Relaxed crystal structures

SiS2 (P21/c), relaxed in optB86b-vdW:
{"group": "P2_1/c", "cell": {"a": 6.165, "b": 7.794, "c": 5.848, "beta": 103.58}, "sites": [["Si", "4e", 0.1243, 0.1354, 0.1203], ["S", "4e", 0.2305, 0.6082, 0.5103], ["S", "4e", 0.2556, 0.1377, 0.4953]]}

SiTe (R3m), relaxed in optB86b-vdW:
{"group": "R3m", "cell": {"a": 4.093, "c": 10.366}, "sites": [["Si", "3a", 0, 0, 0], ["Te", "3a", 0, 0, 0.4737]]}
